Relaxed point defects in Zn3BeS4 (R3m)

Each is one defect in a periodic cell, named by the atoms that it adds and removes. Nearby atoms may have rearranged, and its site needn't be the most stable one. Unless it was free, the lattice is the bulk crystal's, which may come from another functional.

One interstitial Fe atom (Be7FeS28Zn21, charge +1, atomic moments summing to 2.9 μB), loosely relaxed in r2SCAN:
57
Lattice="-9.3054 3.2235 0 -1.8611 9.6705 0 0 -4.298 -12.1981" pbc="T T T"
S -1.863 -3.182 -11.373
S -7.427 0.002 -11.372
S -3.687 -0.016 -11.371
S -9.33 3.206 -11.368
S -5.58 3.227 -11.369
S -1.871 3.245 -11.371
S -7.451 6.43 -11.371
Fe -1.872 -1.066 -9.911
Be -7.413 -0.031 -9.295
Be -5.585 3.225 -9.286
Be -1.854 3.266 -9.293
Be -7.484 6.437 -9.294
Be -3.807 0.05 -9.228
Be -9.219 3.271 -9.228
Be -3.726 6.356 -9.231
S -5.603 1.085 -8.653
S -7.422 4.311 -8.653
S -3.72 4.285 -8.652
S -9.301 7.524 -8.653
S -9.28 1.065 -8.633
S -1.857 1.111 -8.629
S -5.616 7.508 -8.619
Zn -9.311 1.098 -6.291
Zn -5.597 1.068 -6.315
Zn -1.865 1.072 -6.285
Zn -7.436 4.291 -6.316
Zn -3.721 4.302 -6.313
Zn -9.305 7.527 -6.32
Zn -5.592 7.515 -6.267
S -1.867 -1.07 -5.461
S -3.737 2.148 -5.502
S -7.441 2.154 -5.462
S -9.293 5.37 -5.508
S -5.578 5.361 -5.465
S -1.859 5.389 -5.504
S -7.451 8.6 -5.467
Zn -3.765 2.125 -3.197
Zn -9.264 5.347 -3.202
Zn -1.868 5.423 -3.199
Zn -7.44 2.148 -3.137
Zn -5.586 5.371 -3.144
Zn -7.456 8.593 -3.147
Zn -3.727 8.595 -3.139
S -1.858 3.223 -2.479
S -9.307 3.228 -2.314
S -5.578 3.224 -2.308
S -7.449 6.446 -2.314
S -3.723 6.445 -2.311
S -9.313 9.666 -2.309
S -5.586 9.672 -2.318
Zn -1.854 3.224 -0.269
Zn -9.292 3.244 -0.009
Zn -5.58 3.201 -0.004
Zn -7.434 6.44 -0.008
Zn -3.719 6.461 -0.006
Zn -9.331 9.678 -0.004
Zn -5.595 9.668 -0.011

One interstitial Fe atom (Be7FeS28Zn21, charge +3, atomic moments summing to 4.4 μB), relaxed in r2SCAN:
57
Lattice="-9.3054 3.2235 0 -1.8611 9.6705 0 0 -4.298 -12.1981" pbc="T T T"
S -1.844 -3.238 -11.417
S -7.426 -0.002 -11.385
S -3.7 -0.008 -11.409
S -9.279 3.221 -11.405
S -5.56 3.222 -11.393
S -1.845 3.209 -11.388
S -7.419 6.444 -11.38
Be -7.052 -0.192 -9.414
Be -3.775 0.071 -9.381
Be -9.185 3.241 -9.376
Be -1.873 3.58 -9.402
Be -7.708 6.241 -9.39
Be -3.726 6.342 -9.384
Be -5.565 3.222 -9.346
S -5.526 1.071 -8.666
S -7.433 4.264 -8.666
S -3.722 4.323 -8.661
S -1.833 1.011 -8.625
S -9.368 1.103 -8.633
S -9.283 7.516 -8.65
S -5.525 7.554 -8.632
Fe -1.859 -1.074 -7.788
Zn -5.568 1.078 -6.324
Zn -7.439 4.291 -6.327
Zn -3.715 4.302 -6.32
Zn -9.29 7.519 -6.29
Zn -9.15 0.991 -6.202
Zn -1.851 1.231 -6.18
Zn -5.715 7.431 -6.183
S -1.847 -1.081 -5.526
S -7.397 2.171 -5.47
S -3.748 2.17 -5.465
S -5.573 5.321 -5.467
S -1.853 5.327 -5.469
S -9.247 5.383 -5.467
S -7.463 8.627 -5.464
Zn -7.41 2.133 -3.138
Zn -3.705 2.17 -3.131
Zn -1.833 5.343 -3.133
Zn -9.284 5.387 -3.133
Zn -5.586 5.357 -3.134
Zn -7.451 8.573 -3.128
Zn -3.706 8.59 -2.91
S -9.26 3.233 -2.342
S -5.569 3.22 -2.326
S -1.838 3.208 -2.321
S -7.423 6.438 -2.319
S -3.701 6.413 -2.341
S -9.297 9.662 -2.329
S -5.589 9.681 -2.347
Zn -9.279 3.208 -0.037
Zn -5.567 3.219 -0.043
Zn -1.835 3.214 -0.028
Zn -3.721 6.441 -0.031
Zn -7.408 6.452 -0.024
Zn -9.278 9.668 -0.04
Zn -5.58 9.651 -0.034

One interstitial P atom (Be7PS28Zn21, charge -3), loosely relaxed in r2SCAN:
57
Lattice="-9.3054 3.2235 0 -1.8611 9.6705 0 0 -4.298 -12.1981" pbc="T T T"
S -1.893 3.335 -11.463
S -7.545 6.357 -11.459
S -1.968 -3.307 -11.421
S -7.347 -0.028 -11.439
S -3.76 0.134 -11.406
S -9.212 3.178 -11.401
S -5.6 3.224 -11.405
Zn -1.89 -1.081 -11.057
Be -7.023 -0.106 -9.306
Be -5.598 3.223 -9.278
Be -2.003 3.659 -9.323
Be -7.778 6.09 -9.324
Be -4.274 6.56 -9.259
Be -3.364 0.417 -9.244
Be -9.183 2.68 -9.223
S -9.305 7.515 -8.763
P -1.901 -1.077 -8.703
S -5.343 1.119 -8.672
S -1.938 1.798 -8.664
S -7.559 4.059 -8.666
S -3.89 4.493 -8.685
S -6.183 7.067 -8.69
S -8.656 0.778 -8.625
Zn -5.542 7.541 -6.553
Zn -9.257 1.071 -6.452
Zn -1.844 1.101 -6.504
Zn -5.565 1.101 -6.371
Zn -7.41 4.292 -6.372
Zn -3.726 4.29 -6.387
Zn -9.296 7.51 -6.448
S -7.43 8.599 -5.557
S -1.825 -1.051 -5.511
S -3.703 2.154 -5.485
S -9.279 5.373 -5.527
S -5.562 5.391 -5.493
S -1.848 5.356 -5.534
S -7.414 2.16 -5.447
Zn -3.636 2.194 -3.185
Zn -1.881 5.273 -3.225
Zn -9.375 5.441 -3.211
Zn -5.57 5.364 -3.195
Zn -7.458 8.6 -3.248
Zn -3.688 8.624 -3.226
Zn -7.435 2.154 -3.144
S -7.432 6.448 -2.389
S -3.705 6.472 -2.389
S -9.338 9.644 -2.379
S -5.592 9.667 -2.402
S -5.551 3.214 -2.336
S -1.852 3.23 -2.254
S -9.287 3.281 -2.349
Zn -7.418 6.403 -0.071
Zn -3.722 6.52 -0.079
Zn -5.666 9.647 -0.086
Zn -5.499 3.167 -0.006
Zn -9.314 3.338 -0.022
Zn -9.416 9.599 -0.046

One interstitial P atom (Be7PS28Zn21, charge -1), loosely relaxed in r2SCAN:
57
Lattice="-9.3054 3.2235 0 -1.8611 9.6705 0 0 -4.298 -12.1981" pbc="T T T"
Zn -1.814 -1.078 -12.155
Zn -3.687 2.142 -12.168
Zn -11.093 8.575 -12.069
S -7.376 0.119 -11.467
S -3.699 -0.026 -11.37
S -9.275 3.291 -11.398
S -5.536 3.251 -11.376
S -7.38 6.443 -11.388
S -1.808 -3.228 -11.347
S -1.835 3.195 -11.304
Be -7.422 0.506 -9.419
Be -3.732 -0.088 -9.282
Be -5.505 3.244 -9.263
Be -9.372 3.361 -9.296
Be -7.335 6.307 -9.274
Be -3.661 6.487 -9.263
Be -1.86 3.006 -9.193
S -5.501 1.169 -8.696
S -9.401 1.4 -8.722
S -7.384 4.22 -8.657
S -5.559 7.465 -8.651
S -1.979 0.949 -8.622
S -3.718 4.274 -8.642
S -10.018 8.666 -8.462
P -9.22 6.759 -8.415
Zn -5.58 0.977 -6.382
Zn -11.083 10.568 -6.427
Zn -1.859 0.919 -6.286
Zn -7.444 4.205 -6.327
Zn -3.677 4.208 -6.328
Zn -5.573 7.423 -6.322
Zn -9.272 7.214 -6.172
S -1.81 -1.241 -5.468
S -7.419 2.04 -5.5
S -3.715 2.047 -5.482
S -5.565 5.269 -5.482
S -7.44 8.507 -5.5
S -1.825 5.236 -5.394
S -9.306 5.091 -5.279
Zn -7.44 2.097 -3.187
Zn -3.697 2.098 -3.175
Zn -5.567 5.317 -3.17
Zn -3.669 8.511 -3.158
Zn -7.41 8.585 -3.199
Zn -1.848 5.303 -3.114
Zn -9.288 5.237 -3.005
S -7.419 6.434 -2.361
S -5.571 3.169 -2.335
S -1.843 3.151 -2.266
S -3.712 6.374 -2.281
S -9.273 9.629 -2.32
S -5.526 9.62 -2.336
S -9.272 3.1 -2.203
Zn -7.405 6.549 -0.071
Zn -5.557 3.219 -0.01
Zn -9.277 9.724 -0.007
Zn -5.525 9.682 -0.021

One interstitial P atom (Be7PS28Zn21, charge +1), loosely relaxed in r2SCAN:
57
Lattice="-9.3054 3.2235 0 -1.8611 9.6705 0 0 -4.298 -12.1981" pbc="T T T"
S -1.833 -3.265 -11.478
S -7.502 6.411 -11.492
S -3.691 0.002 -11.385
S -9.325 3.21 -11.411
S -5.556 3.22 -11.391
S -1.836 3.22 -11.422
S -7.405 0.035 -11.322
Be -6.791 -0.321 -9.452
Be -3.873 6.041 -9.48
Be -7.626 6.164 -9.454
Be -1.781 3.304 -9.355
Be -3.517 0.348 -9.347
Be -5.588 3.135 -9.338
Be -9.472 3.319 -9.341
S -5.453 1.058 -8.655
S -7.556 4.085 -8.711
S -3.641 4.124 -8.705
S -5.732 6.478 -8.691
S -9.186 7.499 -8.685
S -1.747 1.335 -8.638
S -0.938 -1.857 -8.495
P -3.037 -1.358 -8.178
Zn -7.385 4.389 -6.385
Zn -3.713 4.363 -6.376
Zn -5.534 1.115 -6.296
Zn -1.799 1.215 -6.255
Zn -9.235 7.578 -6.332
Zn -0.065 -2.034 -6.216
Zn -5.41 7.75 -5.945
S -7.406 2.218 -5.569
S -1.828 5.437 -5.587
S -3.707 2.231 -5.492
S -9.208 5.462 -5.474
S -5.526 5.474 -5.486
S -7.423 8.667 -5.438
S -1.699 -0.841 -5.182
Zn -1.861 5.388 -3.256
Zn -7.403 2.19 -3.239
Zn -3.695 2.176 -3.176
Zn -5.544 5.404 -3.176
Zn -9.256 5.426 -3.15
Zn -7.434 8.624 -3.125
Zn -3.636 8.676 -2.914
S -5.554 3.256 -2.35
S -1.835 3.255 -2.367
S -9.323 9.704 -2.416
S -9.176 3.302 -2.273
S -7.393 6.48 -2.306
S -3.677 6.467 -2.334
S -5.577 9.714 -2.316
Zn -5.566 3.224 -0.05
Zn -1.858 3.21 -0.06
Zn -9.347 9.632 -0.131
Zn -9.231 3.211 -0.001
Zn -3.707 6.435 -0.046
Zn -7.422 6.483 -0.003
Zn -5.601 9.662 -0.031

One interstitial P atom (Be7PS28Zn21, charge +3), loosely relaxed in r2SCAN:
57
Lattice="-9.3054 3.2235 0 -1.8611 9.6705 0 0 -4.298 -12.1981" pbc="T T T"
S -3.76 0.106 -11.392
S -9.286 3.313 -11.373
S -1.874 3.27 -11.374
S -7.476 6.52 -11.369
S -7.429 0.085 -11.348
S -5.579 3.275 -11.333
S -1.861 -3.233 -11.185
P -1.897 -1.674 -9.599
Be -7.101 -0.202 -9.377
Be -3.654 0.686 -9.448
Be -4.298 5.558 -9.413
Be -5.656 3.107 -9.258
Be -1.79 3.249 -9.302
Be -9.255 3.414 -9.271
Be -7.632 6.306 -9.349
S -5.555 1.047 -8.624
S -1.789 1.219 -8.619
S -9.347 1.329 -8.593
S -7.426 4.314 -8.629
S -9.261 7.518 -8.639
S -3.721 3.919 -8.54
S -5.397 7.006 -8.517
Zn -1.859 1.149 -6.254
Zn -7.454 4.309 -6.265
Zn -9.28 7.528 -6.279
Zn -0.042 -2.102 -6.186
Zn -5.575 1.072 -6.247
Zn -3.725 4.261 -6.195
Zn -5.523 7.463 -6.09
S -7.442 2.158 -5.488
S -9.286 5.396 -5.456
S -1.855 5.391 -5.544
S -7.408 8.586 -5.496
S -1.868 -0.999 -5.448
S -3.734 2.125 -5.418
S -5.578 5.315 -5.411
Zn -7.459 2.18 -3.161
Zn -1.858 5.415 -3.227
Zn -7.43 8.623 -3.166
Zn -3.754 2.166 -3.12
Zn -9.266 5.406 -3.139
Zn -5.583 5.384 -3.105
Zn -3.708 8.639 -3.129
S -1.859 3.255 -2.386
S -3.705 6.483 -2.36
S -9.306 9.691 -2.364
S -5.599 3.239 -2.305
S -9.305 3.273 -2.283
S -7.427 6.49 -2.303
S -5.565 9.698 -2.297
Zn -1.86 3.617 -0.194
Zn -3.743 6.568 -0.096
Zn -5.762 9.656 -0.057
Zn -9.328 9.752 -0.084
Zn -9.179 3.224 -0.014
Zn -5.62 3.288 -0.041
Zn -7.437 6.523 -0.023

One interstitial P atom (Be7PS28Zn21, charge -2, atomic moments summing to 0.6 μB), loosely relaxed in r2SCAN:
57
Lattice="-9.3054 3.2235 0 -1.8611 9.6705 0 0 -4.298 -12.1981" pbc="T T T"
S -1.88 3.316 -11.457
S -7.519 6.396 -11.452
S -1.949 -3.332 -11.437
S -7.39 0.002 -11.423
S -3.794 0.176 -11.443
S -9.26 3.194 -11.388
S -5.612 3.239 -11.408
Zn -1.947 -1.091 -11.163
Be -7.719 6.181 -9.355
Be -7.117 -0.02 -9.303
Be -3.46 0.466 -9.32
Be -9.2 2.823 -9.286
Be -5.595 3.228 -9.292
Be -1.897 3.552 -9.333
Be -4.157 6.386 -9.333
P -2.178 -1.132 -8.774
S -5.395 1.148 -8.668
S -1.844 1.648 -8.672
S -7.544 4.124 -8.673
S -3.79 4.379 -8.688
S -9.267 7.563 -8.738
S -8.792 0.875 -8.634
S -6.007 6.927 -8.592
Zn -9.244 1.059 -6.413
Zn -5.55 1.097 -6.355
Zn -1.847 1.122 -6.443
Zn -7.422 4.286 -6.359
Zn -3.716 4.292 -6.376
Zn -9.292 7.516 -6.418
Zn -5.548 7.485 -6.402
S -1.814 -1.051 -5.534
S -7.407 2.151 -5.454
S -3.699 2.158 -5.482
S -5.56 5.341 -5.454
S -9.273 5.384 -5.515
S -1.843 5.354 -5.516
S -7.418 8.594 -5.548
Zn -3.628 2.203 -3.172
Zn -1.869 5.279 -3.194
Zn -9.374 5.446 -3.195
Zn -5.574 5.352 -3.157
Zn -7.447 8.603 -3.232
Zn -3.681 8.632 -3.237
Zn -7.429 2.152 -3.148
S -9.281 3.278 -2.368
S -7.435 6.455 -2.377
S -3.703 6.484 -2.415
S -9.322 9.648 -2.371
S -5.579 9.676 -2.412
S -5.551 3.204 -2.325
S -1.846 3.234 -2.231
Zn -9.301 3.309 -0.058
Zn -7.442 6.425 -0.067
Zn -3.733 6.561 -0.124
Zn -9.394 9.625 -0.051
Zn -5.665 9.649 -0.11
Zn -5.547 3.208 -0.01

One interstitial P atom (Be7PS28Zn21, atomic moments summing to 0.6 μB), loosely relaxed in r2SCAN:
57
Lattice="-9.3054 3.2235 0 -1.8611 9.6705 0 0 -4.298 -12.1981" pbc="T T T"
Zn -5.566 -1.095 -12.191
Zn -1.817 -1.109 -12.193
Zn -3.703 2.105 -12.184
Zn -11.108 8.558 -12.122
S -1.808 -3.251 -11.356
S -3.695 -0.057 -11.378
S -7.395 0.052 -11.374
S -9.273 3.227 -11.39
S -5.54 3.211 -11.377
S -7.378 6.409 -11.397
S -1.836 3.164 -11.339
Be -3.725 -0.129 -9.298
Be -7.358 0.471 -9.328
Be -5.479 3.205 -9.278
Be -9.346 3.259 -9.303
Be -7.231 6.225 -9.31
Be -3.663 6.442 -9.274
Be -1.951 2.917 -9.248
S -5.469 1.145 -8.662
S -9.357 1.289 -8.666
S -7.348 4.16 -8.667
S -5.539 7.425 -8.652
S -1.964 0.882 -8.646
S -3.678 4.245 -8.645
P -9.206 6.653 -8.601
S -9.873 8.535 -8.318
Zn -9.304 1.041 -6.319
Zn -5.577 1.046 -6.334
Zn -1.88 0.992 -6.317
Zn -7.424 4.237 -6.337
Zn -3.71 4.248 -6.32
Zn -5.569 7.449 -6.321
Zn -9.339 7.477 -6.149
S -7.433 2.098 -5.47
S -3.712 2.104 -5.464
S -9.306 5.275 -5.452
S -5.578 5.312 -5.466
S -7.418 8.558 -5.497
S -1.862 -1.137 -5.446
S -1.911 5.355 -5.366
Zn -7.439 2.105 -3.155
Zn -7.409 8.571 -3.18
Zn -3.708 2.126 -3.149
Zn -9.298 5.295 -3.128
Zn -5.569 5.326 -3.148
Zn -1.862 5.337 -3.077
Zn -3.692 8.551 -3.131
S -7.434 6.42 -2.355
S -9.279 3.166 -2.257
S -5.581 3.182 -2.312
S -1.836 3.171 -2.301
S -3.725 6.409 -2.284
S -9.27 9.63 -2.317
S -5.549 9.643 -2.33
Zn -7.404 6.473 -0.053
Zn -5.521 9.644 -0.024
Zn -9.269 9.662 -0.01

One interstitial P atom (Be7PS28Zn21, charge +2, atomic moments summing to 0.6 μB), loosely relaxed in r2SCAN:
57
Lattice="-9.3054 3.2235 0 -1.8611 9.6705 0 0 -4.298 -12.1981" pbc="T T T"
S -1.838 -3.268 -11.472
S -3.676 0.013 -11.357
S -9.304 3.226 -11.411
S -5.544 3.22 -11.405
S -1.821 3.233 -11.439
S -7.469 6.411 -11.441
S -7.42 0.036 -11.34
Be -6.798 -0.298 -9.473
Be -3.825 6.05 -9.473
Be -3.532 0.503 -9.361
Be -5.589 3.169 -9.356
Be -9.425 3.401 -9.364
Be -1.783 3.354 -9.381
Be -7.675 6.193 -9.411
S -5.463 1.091 -8.66
S -7.522 4.144 -8.688
S -3.656 4.147 -8.702
S -5.696 6.616 -8.661
S -9.203 7.53 -8.682
S -1.728 1.383 -8.646
S -0.89 -1.834 -8.528
P -2.927 -1.286 -8.253
Zn -3.688 4.32 -6.366
Zn -5.538 1.111 -6.304
Zn -1.808 1.225 -6.263
Zn -7.421 4.342 -6.346
Zn -9.251 7.563 -6.33
Zn -0.055 -2.072 -6.171
Zn -5.483 7.576 -5.903
S -1.832 5.412 -5.569
S -7.419 2.182 -5.546
S -3.712 2.202 -5.476
S -9.226 5.447 -5.467
S -5.535 5.361 -5.457
S -7.414 8.643 -5.484
S -1.789 -0.896 -5.293
Zn -7.4 2.169 -3.202
Zn -1.859 5.37 -3.227
Zn -3.698 2.174 -3.149
Zn -9.267 5.416 -3.139
Zn -5.57 5.363 -3.125
Zn -7.434 8.609 -3.144
Zn -3.669 8.649 -2.979
S -3.693 6.45 -2.352
S -9.312 9.683 -2.413
S -5.559 3.227 -2.306
S -1.838 3.243 -2.344
S -9.215 3.273 -2.321
S -7.408 6.474 -2.31
S -5.582 9.698 -2.338
Zn -3.688 6.449 -0.065
Zn -9.321 9.644 -0.13
Zn -5.595 9.652 -0.06
Zn -9.242 3.211 -0.043
Zn -5.563 3.222 -0.011
Zn -1.841 3.217 -0.04
Zn -7.41 6.484 -0.009

One interstitial Ni atom (Be7NiS28Zn21, charge +2, atomic moments summing to 1.8 μB), relaxed in r2SCAN:
57
Lattice="-9.3054 3.2235 0 -1.8611 9.6705 0 0 -4.298 -12.1981" pbc="T T T"
S -1.912 -3.228 -11.354
S -7.45 0.021 -11.377
S -3.741 0.039 -11.38
S -9.32 3.21 -11.38
S -1.83 3.242 -11.38
S -5.579 3.295 -11.347
S -7.405 6.439 -11.349
Ni -5.591 5.412 -9.986
Be -7.447 0.021 -9.295
Be -3.707 0.058 -9.315
Be -9.363 3.235 -9.317
Be -1.832 3.204 -9.316
Be -5.58 3.093 -9.228
Be -7.595 6.538 -9.227
Be -3.58 6.54 -9.235
S -5.577 1.046 -8.65
S -1.86 1.094 -8.657
S -3.759 4.344 -8.651
S -9.264 1.125 -8.646
S -7.409 4.345 -8.646
S -5.586 7.5 -8.647
S -9.361 7.557 -8.647
Zn -9.296 1.091 -6.3
Zn -5.591 1.09 -6.303
Zn -1.853 1.093 -6.314
Zn -7.436 4.324 -6.256
Zn -3.731 4.338 -6.268
Zn -9.336 7.525 -6.304
Zn -5.591 7.508 -6.261
S -1.859 -1.061 -5.521
S -7.441 2.171 -5.482
S -3.724 2.175 -5.525
S -9.304 5.386 -5.48
S -1.863 5.398 -5.47
S -7.461 8.6 -5.523
S -5.582 5.38 -5.442
Zn -7.451 2.169 -3.161
Zn -3.721 2.219 -3.217
Zn -9.31 5.386 -3.159
Zn -7.487 8.576 -3.215
Zn -3.672 8.579 -3.213
Zn -5.588 5.384 -3.125
Zn -1.864 5.389 -3.143
S -5.577 9.684 -2.508
S -9.312 3.243 -2.322
S -5.584 3.226 -2.319
S -1.864 3.233 -2.321
S -7.447 6.464 -2.316
S -3.726 6.468 -2.309
S -9.296 9.686 -2.326
Zn -5.594 9.675 -0.31
Zn -9.292 3.222 -0.03
Zn -5.586 3.268 -0.027
Zn -1.903 3.265 -0.03
Zn -7.467 6.46 -0.022
Zn -3.677 6.482 -0.021
Zn -9.311 9.635 -0.034

One interstitial Ni atom (Be7NiS28Zn21, charge +4, atomic moments summing to 1.7 μB), loosely relaxed in r2SCAN:
57
Lattice="-9.3054 3.2235 0 -1.8611 9.6705 0 0 -4.298 -12.1981" pbc="T T T"
S -1.861 -3.232 -11.403
S -7.451 0 -11.372
S -3.713 0.005 -11.404
S -9.3 3.221 -11.397
S -5.577 3.222 -11.4
S -1.858 3.217 -11.373
S -7.435 6.454 -11.37
Be -7.084 -0.174 -9.384
Be -3.782 0.067 -9.36
Be -9.221 3.247 -9.352
Be -1.897 3.59 -9.376
Be -7.723 6.241 -9.369
Be -3.751 6.36 -9.353
Be -5.589 3.222 -9.337
S -5.552 1.082 -8.657
S -7.449 4.268 -8.654
S -3.746 4.321 -8.656
S -1.861 0.987 -8.633
S -9.41 1.119 -8.625
S -9.299 7.523 -8.642
S -5.51 7.581 -8.632
Ni -1.861 -1.059 -7.74
Zn -5.565 1.074 -6.323
Zn -7.453 4.289 -6.322
Zn -3.732 4.316 -6.323
Zn -9.306 7.529 -6.297
Zn -1.862 1.258 -6.224
Zn -5.728 7.445 -6.226
Zn -11.033 10.656 -6.216
S -1.862 -1.065 -5.527
S -7.415 2.155 -5.474
S -3.752 2.182 -5.464
S -5.598 5.342 -5.466
S -1.873 5.328 -5.456
S -9.27 5.392 -5.462
S -7.477 8.622 -5.46
Zn -7.42 2.143 -3.161
Zn -9.292 5.393 -3.15
Zn -5.591 5.362 -3.154
Zn -3.719 2.175 -3.147
Zn -1.84 5.359 -3.142
Zn -7.471 8.592 -3.144
Zn -3.728 8.606 -2.966
S -9.285 3.232 -2.342
S -5.592 3.223 -2.311
S -1.862 3.215 -2.323
S -7.443 6.447 -2.319
S -3.723 6.427 -2.346
S -9.315 9.678 -2.313
S -5.618 9.684 -2.338
Zn -9.305 3.218 -0.023
Zn -5.576 3.23 -0.017
Zn -1.854 3.215 -0.02
Zn -7.434 6.449 -0.016
Zn -3.725 6.451 -0.022
Zn -9.302 9.671 -0.017
Zn -5.592 9.66 -0.015

One interstitial Ni atom (Be7NiS28Zn21, charge -2), loosely relaxed in r2SCAN:
57
Lattice="-9.3054 3.2235 0 -1.8611 9.6705 0 0 -4.298 -12.1981" pbc="T T T"
Zn -5.566 -1.086 -12.178
Zn -5.557 5.371 -12.161
Zn -9.271 5.398 -12.048
S -1.807 -3.23 -11.408
S -7.434 0 -11.377
S -3.72 0.051 -11.418
S -9.331 3.198 -11.385
S -5.6 3.211 -11.357
S -1.889 3.236 -11.371
S -7.363 6.477 -11.261
Be -7.521 -0.066 -9.259
Be -3.627 0.091 -9.318
Be -9.349 3.088 -9.289
Be -2.013 3.302 -9.265
Be -3.634 6.463 -9.306
Be -5.717 3.12 -9.239
Be -6.964 6.739 -9.185
S -3.358 -1.922 -8.754
S -5.591 0.986 -8.655
S -1.885 1.143 -8.674
S -7.581 3.937 -8.652
S -9.65 7.589 -8.673
S -9.311 1.011 -8.644
S -3.875 4.314 -8.647
Ni -8.248 5.979 -7.858
Zn -6.47 6.999 -6.778
Zn -0.062 -2.121 -6.283
Zn -1.906 0.962 -6.325
Zn -5.596 1.093 -6.32
Zn -7.354 4.339 -6.295
Zn -3.672 4.332 -6.317
Zn -9.178 7.57 -6.309
S -1.976 -1.16 -5.535
S -7.457 2.155 -5.46
S -3.72 2.169 -5.492
S -9.374 5.319 -5.495
S -1.793 5.377 -5.45
S -5.483 5.345 -5.36
S -7.384 8.698 -5.339
Zn -3.694 8.614 -3.282
Zn -7.433 2.115 -3.165
Zn -3.71 2.143 -3.186
Zn -9.282 5.365 -3.204
Zn -5.532 5.365 -3.098
Zn -1.834 5.398 -3.145
Zn -7.414 8.645 -3.072
S -9.284 3.221 -2.341
S -5.575 3.197 -2.29
S -1.842 3.225 -2.339
S -7.428 6.447 -2.315
S -3.688 6.491 -2.313
S -5.516 9.684 -2.272
S -9.29 9.678 -2.198
Zn -9.271 3.21 -0.041
Zn -1.884 3.224 -0.027
Zn -7.452 6.443 -0.005
Zn -3.732 6.491 -0.031

One interstitial Ni atom (Be7NiS28Zn21, charge -1, atomic moments summing to 0.7 μB), loosely relaxed in r2SCAN:
57
Lattice="-9.3054 3.2235 0 -1.8611 9.6705 0 0 -4.298 -12.1981" pbc="T T T"
Zn -7.443 2.149 -12.195
Zn -9.267 5.392 -12.084
S -1.799 -3.231 -11.401
S -7.416 0.005 -11.364
S -3.692 0.051 -11.408
S -9.3 3.216 -11.355
S -5.59 3.228 -11.352
S -1.863 3.235 -11.356
S -7.356 6.482 -11.336
Be -7.467 0.004 -9.254
Be -3.623 0.097 -9.315
Be -9.328 3.126 -9.263
Be -1.96 3.29 -9.256
Be -3.619 6.459 -9.307
Be -7.014 6.716 -9.305
Be -5.627 3.152 -9.245
S -5.277 7.708 -8.759
S -5.554 1.024 -8.65
S -1.853 1.144 -8.66
S -9.293 1.037 -8.633
S -7.511 3.984 -8.599
S -3.814 4.318 -8.646
S -9.577 7.63 -8.614
Ni -8.284 5.961 -7.929
Zn -6.429 7.023 -6.797
Zn -0.1 -2.127 -6.275
Zn -1.908 0.968 -6.314
Zn -5.588 1.068 -6.317
Zn -3.723 4.309 -6.315
Zn -7.421 4.237 -6.241
Zn -9.299 7.568 -6.248
S -2.005 -1.152 -5.531
S -3.728 2.155 -5.486
S -9.362 5.328 -5.486
S -7.472 2.083 -5.435
S -5.563 5.335 -5.421
S -1.877 5.377 -5.429
S -7.43 8.633 -5.406
Zn -3.702 8.605 -3.272
Zn -3.712 2.15 -3.177
Zn -9.297 5.367 -3.171
Zn -7.438 2.119 -3.131
Zn -5.559 5.391 -3.132
Zn -1.855 5.395 -3.122
Zn -7.419 8.614 -3.115
S -9.296 3.22 -2.329
S -5.574 3.225 -2.312
S -1.847 3.226 -2.318
S -7.441 6.445 -2.307
S -3.71 6.485 -2.305
S -5.536 9.679 -2.31
S -9.287 9.661 -2.223
Zn -9.257 3.212 -0.026
Zn -5.547 3.244 -0.005
Zn -1.846 3.226 -0.006
Zn -3.724 6.493 -0.015
Zn -5.531 9.668 -0.007

One interstitial Ni atom (Be7NiS28Zn21, charge +1, atomic moments summing to 1 μB), loosely relaxed in r2SCAN:
57
Lattice="-9.3054 3.2235 0 -1.8611 9.6705 0 0 -4.298 -12.1981" pbc="T T T"
S -1.85 -3.201 -11.396
S -7.436 0.002 -11.378
S -3.724 0.023 -11.375
S -9.299 3.227 -11.379
S -5.581 3.24 -11.388
S -1.849 3.239 -11.392
S -7.394 6.438 -11.334
Ni -5.599 5.42 -9.891
Be -7.451 0.017 -9.294
Be -3.715 0.055 -9.301
Be -5.621 3.133 -9.281
Be -9.35 3.236 -9.301
Be -1.859 3.226 -9.319
Be -3.635 6.547 -9.288
Be -7.551 6.506 -9.216
S -9.283 1.109 -8.656
S -5.588 1.068 -8.659
S -1.863 1.11 -8.659
S -3.762 4.343 -8.671
S -9.35 7.552 -8.65
S -7.473 4.307 -8.639
S -5.586 7.558 -8.642
Zn -9.307 1.093 -6.319
Zn -5.591 1.089 -6.321
Zn -1.855 1.092 -6.324
Zn -7.448 4.316 -6.29
Zn -3.742 4.329 -6.312
Zn -9.322 7.529 -6.313
Zn -5.598 7.526 -6.298
S -1.866 -1.059 -5.508
S -7.444 2.165 -5.486
S -3.726 2.173 -5.514
S -9.307 5.387 -5.479
S -5.588 5.387 -5.458
S -1.871 5.391 -5.491
S -7.457 8.609 -5.499
Zn -7.446 2.163 -3.169
Zn -3.72 2.201 -3.199
Zn -9.314 5.387 -3.161
Zn -1.854 5.389 -3.166
Zn -7.473 8.591 -3.187
Zn -3.687 8.593 -3.197
Zn -5.583 5.382 -3.134
S -5.575 9.687 -2.434
S -9.302 3.24 -2.334
S -5.584 3.226 -2.316
S -1.863 3.242 -2.325
S -7.448 6.46 -2.323
S -3.714 6.464 -2.326
S -9.298 9.688 -2.31
Zn -5.549 9.669 -0.199
Zn -9.289 3.23 -0.033
Zn -5.57 3.241 -0.009
Zn -1.872 3.263 -0.021
Zn -7.454 6.441 -0.018
Zn -3.706 6.46 -0.024
Zn -9.297 9.665 -0.002
